Relaxed structures from a DFT study of the aqueous oxidation of the Ge-Ge bond of Ge(GeH3)(OH)2-GeH3 (a cluster model of germanium) by peracetic acid with HF; 3 further explicit waters, its parts already together, multistep oxidation

They can include metastable forms and fragments. Learned potentials proposed many of the starting structures.

The reactants' complex (2 C, 1 F, 3 Ge, 19 H and 8 O atoms, singlet), relaxed in B3LYP-D4 in a continuum of water:
33
pbc="F F F"
O 0.974 1.407 -0.333
Ge 2.285 0.112 -0.377
O 1.424 -1.428 0.117
Ge 2.885 0.01 -2.743
Ge 3.859 0.536 1.441
O -0.996 1.245 -1.993
O -2.026 1.713 -1.118
C -2.65 0.727 -0.449
C -3.689 1.275 0.477
O -2.371 -0.451 -0.58
F -0.22 1.378 2.119
O -0.055 -0.98 2.293
O -0.399 -1.962 -1.856
O -2.452 -2.08 1.682
H 0.566 1.491 0.559
H 0.788 -1.707 -0.592
H 1.599 -0.164 -3.573
H 3.593 1.315 -3.148
H 3.824 -1.186 -2.978
H 4.97 -0.528 1.415
H 3.101 0.467 2.779
H 4.474 1.934 1.258
H -0.18 1.299 -1.378
H -4.61 0.686 0.361
H -3.883 2.339 0.296
H -3.321 1.139 1.506
H -0.172 0.309 2.221
H 0.504 -1.224 1.499
H -0.945 -1.397 2.133
H -0.012 -1.549 -2.644
H -1.079 -1.326 -1.547
H -2.611 -1.554 0.869
H -3.175 -1.843 2.283

The products' complex (2 C, 1 F, 3 Ge, 19 H and 8 O atoms, singlet), relaxed in B3LYP-D4 in a continuum of water:
33
pbc="F F F"
O 0.764 -0.457 -0.536
Ge -0.996 -0.519 -0.983
O -1.856 -1.079 0.512
Ge -1.436 -1.89 -2.948
Ge -0.883 2.522 -2.13
O -1.482 1.187 -1.045
O 0.561 2.276 1.652
C 1.496 2.567 0.905
C 2.192 3.896 0.949
O 1.965 1.753 -0.016
F 1.097 -1.519 3.31
O 1.36 -2.708 0.843
O -1.225 -3.786 0.485
O -0.578 0.023 2.616
H 1.44 0.882 -0.11
H -1.762 -2.057 0.593
H -1.05 -3.336 -2.599
H -0.578 -1.356 -4.103
H -2.932 -1.788 -3.278
H -0.441 3.649 -1.187
H 0.277 1.968 -2.972
H -2.086 2.929 -2.996
H -1.095 -0.403 1.878
H 1.89 4.463 1.837
H 3.283 3.755 0.932
H 1.918 4.461 0.043
H 1.049 -1.276 -0.043
H 1.342 -2.37 1.763
H 0.502 -3.174 0.738
H -1.571 -4.462 1.089
H -1.379 -4.137 -0.408
H -0.143 0.812 2.203
H 0.358 -0.825 3.007

An intermediate (2 C, 1 F, 3 Ge, 19 H and 8 O atoms, singlet), relaxed in B3LYP-D4 in a continuum of water:
33
pbc="F F F"
O 0.704 -0.109 0.763
Ge -0.873 0.244 -0.2
O -1.256 -1.907 -0.01
Ge -0.584 -0.036 -2.616
Ge -2.792 0.699 1.253
O -0.47 2.201 -0.119
O 0.44 2.689 -1.125
C 1.727 2.695 -0.749
C 2.592 3.353 -1.78
O 2.122 2.221 0.305
F 2.284 -1.79 0.072
O 0.583 -3.387 -1.335
O 0.044 -0.599 3.41
O -1.327 -2.789 2.528
H 1.221 0.731 0.785
H -1.295 -2.254 0.925
H 0.92 -0.15 -2.919
H -1.175 1.187 -3.336
H -1.306 -1.314 -3.075
H -3.806 1.551 0.471
H -3.445 -0.619 1.698
H -2.299 1.483 2.483
H -0.617 -2.487 -0.505
H 2.96 4.302 -1.358
H 3.46 2.707 -1.976
H 2.044 3.554 -2.708
H 1.596 -1.082 0.356
H 1.339 -2.897 -0.948
H 0.575 -3.139 -2.273
H -0.557 0.117 3.667
H 0.32 -0.372 2.491
H -2.239 -2.79 2.857
H -0.892 -2.015 2.966
